Relaxed structures from a DFT study of P on Ga's site in GaAl7N8 (Cm)

They can include metastable forms and reference structures, such as a clean host or a free molecule. Learned potentials proposed many of the starting structures, and made any amorphous part.

A periodic cell (Al28Ga3N32P), relaxed in HSE06:
64
Lattice="-5.0094 -6.2314 -5.3961 5.0094 -6.2314 5.3961 -5.0098 -6.2314 5.3975" pbc="T T T"
Al -4.999 -7.754 -2.727
N -4.394 -9.32 -1.867
Al -2.493 -9.36 -1.797
N -4.423 -6.23 -1.793
Al -2.518 -6.23 -1.793
N -6.756 -12.461 0.001
N -1.901 -9.372 0.008
N -6.98 -9.324 -0.014
Ga -5.037 -9.288 -0.007
N -1.949 -6.23 0.006
Ga 0.003 -6.23 0.002
N -1.902 -3.087 0.008
N 0.715 -11.036 0.831
N 0.715 -1.423 0.831
Al -7.361 -10.938 0.886
Al -2.606 -10.897 0.903
N 0.609 -7.864 0.898
Al -2.5 -7.797 0.904
N -4.394 -7.717 0.95
Al -2.5 -4.662 0.904
N 0.609 -4.595 0.898
N -4.501 -10.808 0.98
N -6.931 -14.02 2.728
Al -5.039 -14.04 2.733
N -1.891 -14.014 2.669
N -6.931 -10.902 2.728
Al -5.039 -10.882 2.733
N -1.891 -10.909 2.67
Al 0.01 -10.938 2.669
Al -4.997 -7.776 2.738
N -1.919 -7.813 2.692
Al -0.03 -7.813 2.665
N -1.919 -4.646 2.692
Al -0.03 -4.646 2.665
N 0.491 -6.23 3.448
N 0.615 -9.371 3.529
N -4.418 -15.593 3.615
Al -2.516 -15.563 3.582
N -4.39 -12.461 3.554
Al -2.49 -12.461 3.576
Al -2.516 -9.36 3.582
N -4.418 -9.329 3.615
Al 2.516 -9.33 3.599
Al -2.342 -6.23 3.632
Al 2.397 -6.229 3.576
N -4.286 -6.23 3.743
Al -5.003 -15.629 5.387
N -1.922 -12.461 5.391
Al -0.014 -12.461 5.405
N -1.97 -9.367 5.382
Ga -0.028 -9.403 5.389
Al -5.003 -9.293 5.387
P -4.918 -6.23 5.394
Al 0.272 -6.23 5.393
N 2.262 -6.229 5.385
Al -2.506 -14.014 6.306
N 0.615 -10.974 6.346
Al -2.506 -10.908 6.306
Al -2.351 -7.753 6.282
Al 2.403 -7.793 6.299
N 0.508 -7.883 6.376
N -1.89 -13.997 8.108
N -1.89 -10.925 8.108
Al 0.013 -10.915 8.134

A periodic cell (Al28Ga3N32P, charge +1, net moment 1 μB), relaxed in HSE06:
64
Lattice="-5.0094 -6.2314 -5.3961 5.0094 -6.2314 5.3961 -5.0098 -6.2314 5.3975" pbc="T T T"
Al -4.993 -7.814 -2.674
N -4.395 -9.359 -1.787
Al -2.5 -9.326 -1.811
N -4.409 -6.235 -1.805
Al -2.502 -6.234 -1.813
Al -2.486 -3.116 -1.814
N -1.772 -12.389 -0.046
N -6.983 -9.359 0.007
Ga -5.019 -9.343 0.03
N -1.912 -9.316 -0.005
N -1.96 -6.224 -0.008
N -1.895 -3.115 -0.012
N 0.528 -10.967 0.776
Al -7.498 -10.933 0.883
N -4.376 -10.945 0.92
Al -2.495 -10.845 0.905
Al -2.511 -7.769 0.91
N 0.61 -7.843 0.92
Al -2.492 -4.668 0.905
N 0.611 -4.688 0.925
N -4.406 -7.735 0.963
N 0.682 -1.759 1.012
N -6.874 -14.01 2.704
Al -4.98 -13.996 2.677
N -1.886 -14.014 2.694
N -6.925 -10.905 2.675
Al -5.006 -10.904 2.699
N -1.895 -10.897 2.684
Al -0.013 -10.936 2.694
Al -5.029 -7.797 2.733
N -1.921 -7.769 2.712
Al -0.003 -7.791 2.697
N -1.908 -4.676 2.712
Al 0.009 -4.67 2.709
N 0.627 -9.37 3.514
Al 2.502 -6.205 3.543
N -4.404 -15.553 3.578
Al -2.501 -15.568 3.587
N -4.379 -12.451 3.555
Al -2.484 -12.458 3.592
N -4.413 -9.343 3.603
Al -2.506 -9.343 3.593
Al -2.474 -6.22 3.625
N 0.611 -6.237 3.605
N -4.475 -6.155 3.711
P -5.051 -18.594 5.339
Al -5.034 -15.536 5.346
Ga -5.017 -12.479 5.388
N -1.904 -12.465 5.393
Al 0 -12.458 5.4
Al -4.994 -9.387 5.411
N -1.917 -9.356 5.377
Ga 0.025 -9.347 5.374
N -1.904 -6.251 5.408
Al 0.004 -6.23 5.394
Al -2.503 -14.016 6.297
Al -2.504 -10.902 6.284
N 0.623 -10.936 6.325
Al -2.486 -7.824 6.317
Al 2.569 -7.799 6.296
N 0.673 -7.74 6.285
N -1.903 -14.004 8.102
N -1.905 -10.885 8.082
Al -0.022 -10.839 8.077

A periodic cell (Al28Ga3N32P, charge +2), relaxed in DD-RSH-CAM:
64
Lattice="-5.0094 -6.2314 -5.3961 5.0094 -6.2314 5.3961 -5.0098 -6.2314 5.3975" pbc="T T T"
Al -5.026 -7.753 -2.675
N -4.393 -9.316 -1.867
Al -2.496 -9.332 -1.814
N -4.414 -6.23 -1.791
Al -2.505 -6.23 -1.803
Al -2.496 -3.127 -1.815
N -6.976 -9.362 0.005
Ga -5.003 -9.338 -0.003
N -1.903 -9.339 -0.005
N -1.952 -6.23 -0.005
Ga -0.001 -6.23 -0.002
N -1.903 -3.12 -0.006
N 0.538 -11.082 0.793
N 0.538 -1.378 0.793
Al -7.473 -10.934 0.885
N -4.351 -10.942 0.898
Al -2.47 -10.868 0.917
N 0.61 -7.851 0.923
Al -2.5 -7.776 0.911
Al -2.5 -4.683 0.911
N 0.61 -4.608 0.923
N -4.399 -7.744 0.957
N -6.919 -14.011 2.675
Al -4.999 -14.005 2.683
N -1.894 -14.02 2.698
N -6.92 -10.912 2.675
Al -4.999 -10.917 2.683
N -1.894 -10.902 2.698
Al -0.017 -10.938 2.72
Al -5.027 -7.823 2.718
N -1.914 -7.777 2.715
Al 0.005 -7.795 2.702
N -1.914 -4.683 2.715
Al 0.005 -4.665 2.702
N 0.616 -9.374 3.529
N -4.415 -15.568 3.59
Al -2.509 -15.577 3.594
N -4.392 -12.461 3.556
Al -2.501 -12.461 3.603
N -4.415 -9.354 3.59
Al -2.509 -9.345 3.594
Al -2.451 -6.23 3.626
N 0.634 -6.23 3.6
Al 2.526 -6.229 3.553
N -4.464 -6.229 3.806
Al -5.026 -15.564 5.358
N -1.913 -12.461 5.403
Al -0.004 -12.462 5.416
Al -5.026 -9.358 5.358
Ga 0.006 -9.353 5.393
N -1.966 -9.329 5.401
N -1.863 -6.23 5.396
Al 0.032 -6.229 5.388
N 3.316 -6.23 5.393
P 5.005 -6.23 5.395
Al -2.503 -14.023 6.3
Al -2.503 -10.899 6.3
Al -2.464 -7.757 6.281
Al 2.54 -7.824 6.314
N 0.658 -7.748 6.294
N 0.611 -10.948 6.352
N -1.895 -14.02 8.104
N -1.895 -10.902 8.104
Al -0.017 -10.868 8.114

A periodic cell (Al28Ga3N32P, charge +1, net moment 1 μB), relaxed in DD-RSH-CAM:
64
Lattice="-5.0094 -6.2314 -5.3961 5.0094 -6.2314 5.3961 -5.0098 -6.2314 5.3975" pbc="T T T"
Al -5.02 -7.755 -2.701
N -4.396 -9.319 -1.867
Al -2.497 -9.348 -1.805
N -4.425 -6.23 -1.794
Al -2.517 -6.23 -1.797
Al -2.497 -3.112 -1.805
N -6.835 -12.461 0.002
N -1.91 -9.352 0.004
N -6.98 -9.342 -0.005
Ga -5.025 -9.315 -0.006
N -1.957 -6.23 0.001
Ga -0.005 -6.23 -0.002
N -1.91 -3.107 0.004
N 0.643 -11.051 0.816
N 0.643 -1.409 0.816
Al -7.418 -10.927 0.891
N -4.445 -10.89 0.932
Al -2.559 -10.889 0.907
N 0.604 -7.856 0.913
Al -2.505 -7.786 0.908
Al -2.505 -4.673 0.908
N 0.604 -4.604 0.913
N -4.403 -7.733 0.953
N -6.925 -14.016 2.704
Al -5.023 -14.02 2.707
N -1.9 -14.021 2.685
N -6.925 -10.907 2.704
Al -5.023 -10.902 2.707
N -1.9 -10.902 2.685
Al -0.011 -10.936 2.695
Al -5.02 -7.799 2.727
N -1.916 -7.795 2.702
Al -0.016 -7.805 2.686
N -1.916 -4.664 2.702
Al -0.016 -4.654 2.686
N 0.613 -9.372 3.529
N 0.545 -6.23 3.542
N -4.422 -15.581 3.6
Al -2.516 -15.57 3.588
N -4.394 -12.461 3.554
Al -2.498 -12.461 3.587
Al -2.516 -9.352 3.588
N -4.422 -9.342 3.6
Al -2.396 -6.23 3.619
Al 2.442 -6.23 3.575
N -4.355 -6.23 3.763
Al -5.022 -15.594 5.373
N -1.921 -12.461 5.396
Al -0.012 -12.461 5.41
Ga -0.016 -9.377 5.39
Al -5.022 -9.328 5.373
N -1.97 -9.349 5.391
P -4.902 -6.23 5.392
Al 0.094 -6.23 5.392
N 2.748 -6.23 5.391
Al -2.509 -14.018 6.302
N 0.607 -10.959 6.35
Al -2.509 -10.904 6.302
Al -2.409 -7.764 6.287
N 0.565 -7.801 6.328
Al 2.451 -7.801 6.303
N -1.9 -14.007 8.102
N -1.9 -10.915 8.102
Al -0.011 -10.892 8.123

A periodic cell (Al28Ga3N32P), relaxed in DD-RSH-CAM:
64
Lattice="-5.0094 -6.2314 -5.3961 5.0094 -6.2314 5.3961 -5.0098 -6.2314 5.3975" pbc="T T T"
Al -4.999 -7.753 -2.727
N -4.393 -9.319 -1.869
Al -2.493 -9.36 -1.798
N -4.423 -6.23 -1.794
Al -2.517 -6.23 -1.791
N -6.759 -12.461 0.003
N -1.903 -9.371 0.009
N -6.978 -9.325 -0.015
Ga -5.035 -9.29 -0.007
N -1.949 -6.23 0.007
N -1.903 -3.088 0.009
N 0.716 -11.043 0.828
N 0.716 -1.417 0.828
Al -7.362 -10.936 0.887
Al -2.611 -10.9 0.901
N 0.607 -7.867 0.898
Al -2.503 -7.795 0.906
Al -2.503 -4.665 0.906
N 0.607 -4.592 0.898
N -4.502 -10.81 0.982
N -4.397 -7.717 0.952
N -6.927 -14.019 2.729
Al -5.036 -14.04 2.732
N -1.89 -14.013 2.668
N -6.927 -10.903 2.729
Al -5.036 -10.883 2.732
N -1.89 -10.909 2.668
Al 0.011 -10.938 2.669
Al -4.997 -7.774 2.74
N -1.916 -7.814 2.693
Al -0.027 -7.814 2.664
N -1.916 -4.646 2.693
Al -0.027 -4.645 2.664
N 0.49 -6.23 3.446
N 0.616 -9.372 3.527
N -4.419 -15.595 3.614
Al -2.516 -15.562 3.582
N -4.39 -12.461 3.553
Al -2.491 -12.461 3.575
Al -2.516 -9.36 3.582
N -4.419 -9.328 3.614
Al 2.516 -9.331 3.598
Al -2.342 -6.23 3.631
Al 2.393 -6.23 3.576
N -4.284 -6.23 3.752
Al -5.002 -15.63 5.386
Ga -5.006 -12.461 5.399
N -1.921 -12.461 5.391
Al -0.011 -12.461 5.407
N -1.969 -9.366 5.381
Ga -0.025 -9.401 5.389
Al -5.002 -9.292 5.386
P -4.923 -6.23 5.394
Al 0.278 -6.23 5.394
N 2.259 -6.23 5.382
Al -2.509 -14.017 6.304
N 0.612 -10.974 6.348
Al -2.509 -10.905 6.304
Al -2.353 -7.755 6.283
Al 2.399 -7.79 6.297
N 0.507 -7.881 6.378
N -1.89 -13.997 8.107
N -1.89 -10.926 8.107
Al 0.013 -10.917 8.136

A periodic cell (Al28Ga3N32P, charge +1, net moment 1 μB), relaxed in DD-RSH-CAM:
64
Lattice="-5.0094 -6.2314 -5.3961 5.0094 -6.2314 5.3961 -5.0098 -6.2314 5.3975" pbc="T T T"
Al -4.994 -7.814 -2.671
N -4.393 -9.36 -1.791
Al -2.499 -9.326 -1.811
N -4.409 -6.235 -1.803
Al -2.502 -6.233 -1.813
Al -2.485 -3.117 -1.815
N -1.773 -12.387 -0.046
N -6.984 -9.36 0.006
Ga -5.017 -9.342 0.028
N -1.914 -9.313 -0.004
N -1.962 -6.224 -0.007
N -1.897 -3.116 -0.012
N 0.526 -10.966 0.772
Al -7.498 -10.933 0.882
N -4.373 -10.946 0.92
Al -2.493 -10.844 0.906
Al -2.511 -7.767 0.912
N 0.61 -7.845 0.919
Al -2.494 -4.669 0.907
N 0.612 -4.685 0.926
N -4.406 -7.734 0.966
N 0.686 -1.769 1.019
N -6.876 -14.01 2.704
Al -4.981 -13.995 2.677
N -1.886 -14.015 2.693
N -6.924 -10.906 2.674
Al -5.005 -10.904 2.698
N -1.896 -10.896 2.685
Al -0.015 -10.937 2.693
Al -5.03 -7.796 2.734
N -1.92 -7.768 2.713
Al -0.001 -7.793 2.696
N -1.907 -4.676 2.712
Al 0.01 -4.671 2.709
N 0.628 -9.372 3.512
Al 2.505 -6.205 3.541
N -4.405 -15.551 3.577
Al -2.503 -15.569 3.587
N -4.378 -12.451 3.553
Al -2.484 -12.459 3.591
N -4.413 -9.343 3.603
Al -2.506 -9.342 3.593
Al -2.473 -6.218 3.627
N 0.614 -6.238 3.605
N -4.476 -6.152 3.712
P -5.053 -18.591 5.338
Al -5.035 -15.536 5.345
Ga -5.016 -12.478 5.388
N -1.906 -12.466 5.392
Al -0.001 -12.458 5.403
Al -4.996 -9.388 5.41
N -1.92 -9.355 5.378
Ga 0.026 -9.347 5.374
N -1.901 -6.251 5.407
Al 0.007 -6.229 5.394
Al -2.504 -14.018 6.296
Al -2.504 -10.903 6.283
N 0.622 -10.937 6.327
Al -2.484 -7.823 6.317
Al 2.569 -7.799 6.296
N 0.673 -7.738 6.286
N -1.904 -14.005 8.101
N -1.905 -10.884 8.08
Al -0.023 -10.837 8.079
